Relaxed point defects in LaAlGa (I41md)

Each is one defect in a periodic cell, named by the atoms that it adds and removes. Nearby atoms may have rearranged, and its site needn't be the most stable one. Unless it was free, the lattice is the bulk crystal's, which may come from another functional.

One La vacancy (Al18Ga18La17), relaxed in r2SCAN:
53
Lattice="6.6043 6.6043 7.6014 6.6043 -6.6043 7.6014 26.4172 0 15.2028" pbc="T T T"
La 4.341 -2.181 3.794
La 4.341 2.181 3.794
Ga 6.604 0 5.078
Al 8.833 0 6.322
La 6.604 -2.203 7.59
La 6.604 2.203 7.59
Ga 8.821 0 8.842
Ga 8.946 -4.37 8.887
Ga 13.209 0 8.884
Ga 8.946 4.37 8.887
Al 13.209 -2.211 10.136
Al 13.209 2.211 10.136
La 11.018 0 11.374
La 15.399 0 11.374
Ga 13.209 -2.354 12.645
Ga 13.209 2.354 12.645
Ga 17.589 -2.162 12.693
Ga 17.589 2.162 12.693
Al 15.379 -2.227 13.947
Al 15.379 2.227 13.947
Al 19.813 -2.077 13.972
Al 19.813 2.077 13.972
La 17.61 -4.377 15.195
La 22.015 -4.377 15.195
La 17.61 4.377 15.195
La 22.015 4.377 15.195
La 17.551 0 15.254
La 22.075 0 15.254
Ga 19.813 -2.171 16.491
Ga 24.076 -2.234 16.489
Ga 19.813 2.171 16.491
Ga 24.076 2.234 16.489
Al 24.754 0 17.584
Al 28.081 0 17.584
Al 24.235 -4.425 17.743
Al 24.235 4.425 17.743
Al 19.813 0 17.775
La 22.076 -2.181 18.996
La 22.076 2.181 18.996
La 26.417 -2.298 19.128
La 26.417 2.298 19.128
Ga 24.266 0 20.219
Ga 28.568 0 20.219
Ga 28.641 -4.443 20.295
Ga 28.641 4.443 20.295
Al 30.851 -4.377 21.548
Al 30.793 0 21.525
Al 30.851 4.377 21.548
Al 26.417 0 21.568
Ga 30.805 0 24.045
Al 35.204 -2.18 25.344
Al 35.204 2.18 25.344
La 33.022 0 26.584

One Ga vacancy (Al18Ga17La18), relaxed in r2SCAN:
53
Lattice="6.6043 6.6043 7.6014 6.6043 -6.6043 7.6014 26.4172 0 15.2028" pbc="T T T"
La 4.397 -2.201 3.806
La 4.397 2.201 3.806
Ga 6.604 0 5.075
Al 8.807 0 6.349
Ga 8.818 -4.4 8.867
Ga 8.849 0 8.863
Ga 8.818 4.4 8.867
Al 8.814 -2.196 10.139
Al 8.814 2.196 10.139
Al 13.209 -2.255 10.159
Al 13.209 2.255 10.159
La 15.416 -4.403 11.407
La 11.027 0 11.403
La 15.39 0 11.403
La 15.416 4.403 11.407
Ga 13.209 -2.214 12.671
Ga 17.605 -2.182 12.667
Ga 13.209 2.214 12.671
Ga 17.605 2.182 12.667
Al 15.412 -2.192 13.947
Al 19.813 -2.211 13.936
Al 15.412 2.192 13.947
Al 19.813 2.211 13.936
La 17.634 -4.393 15.198
La 21.992 -4.393 15.198
La 17.615 0 15.199
La 22.011 0 15.199
La 26.417 0 15.206
La 17.634 4.393 15.198
La 21.992 4.393 15.198
Ga 19.813 -2.187 16.471
Ga 24.203 -2.205 16.468
Ga 19.813 2.187 16.471
Ga 24.203 2.205 16.468
Al 24.208 -4.409 17.74
Al 24.221 0 17.737
Al 28.613 0 17.737
Al 24.208 4.409 17.74
Al 19.813 0 17.755
La 26.417 -2.206 18.998
La 26.417 2.206 18.998
Ga 28.625 -4.422 20.268
Ga 24.206 0 20.262
Ga 28.628 0 20.262
Ga 28.625 4.422 20.268
Al 30.818 -4.412 21.548
Al 26.417 0 21.512
Al 30.818 4.412 21.548
Al 30.819 0 21.552
La 33.022 -2.199 22.807
La 33.022 2.199 22.807
Ga 30.776 0 24.066
La 33.022 0 26.6

One Al vacancy (Al17Ga18La18), relaxed in r2SCAN:
53
Lattice="6.6043 6.6043 7.6014 6.6043 -6.6043 7.6014 26.4172 0 15.2028" pbc="T T T"
La 0 0 -0.001
Al 2.222 0 2.534
Ga 6.604 0 5.054
Al 8.789 0 6.33
La 11.039 -2.132 7.586
La 11.039 2.132 7.586
Ga 8.822 -4.398 8.867
Ga 8.836 0 8.872
Ga 13.209 0 8.901
Ga 8.822 4.398 8.867
Al 13.209 -2.202 10.162
Al 13.209 2.202 10.162
La 11.008 -4.394 11.389
La 10.991 0 11.425
La 15.426 0 11.425
La 19.813 0 11.408
La 11.008 4.394 11.389
Ga 13.209 -2.205 12.686
Ga 17.618 -2.231 12.67
Ga 13.209 2.205 12.686
Ga 17.618 2.231 12.67
Al 19.813 -2.184 13.942
Al 19.813 2.184 13.942
Al 15.414 -2.227 13.953
Al 15.414 2.227 13.953
La 17.611 0 15.189
La 22.015 0 15.189
Ga 19.813 -2.207 16.459
Ga 24.199 -2.207 16.468
Ga 19.813 2.207 16.459
Ga 24.199 2.207 16.468
Al 24.251 -4.395 17.743
Al 19.813 0 17.731
Al 24.196 0 17.737
Al 24.251 4.395 17.743
La 22.013 -2.21 18.991
La 26.417 -2.138 19.034
La 26.417 2.138 19.034
La 22.013 2.21 18.991
Ga 24.157 0 20.249
Ga 28.678 0 20.249
Ga 28.612 -4.374 20.272
Ga 28.612 4.374 20.272
Al 30.837 0 21.533
Al 30.817 -4.377 21.554
Al 30.817 4.377 21.554
La 33.022 -2.195 22.813
La 28.587 -2.132 22.789
La 28.587 2.132 22.789
La 33.022 2.195 22.813
Ga 30.79 0 24.074
Al 35.187 -2.209 25.344
Al 35.187 2.209 25.344
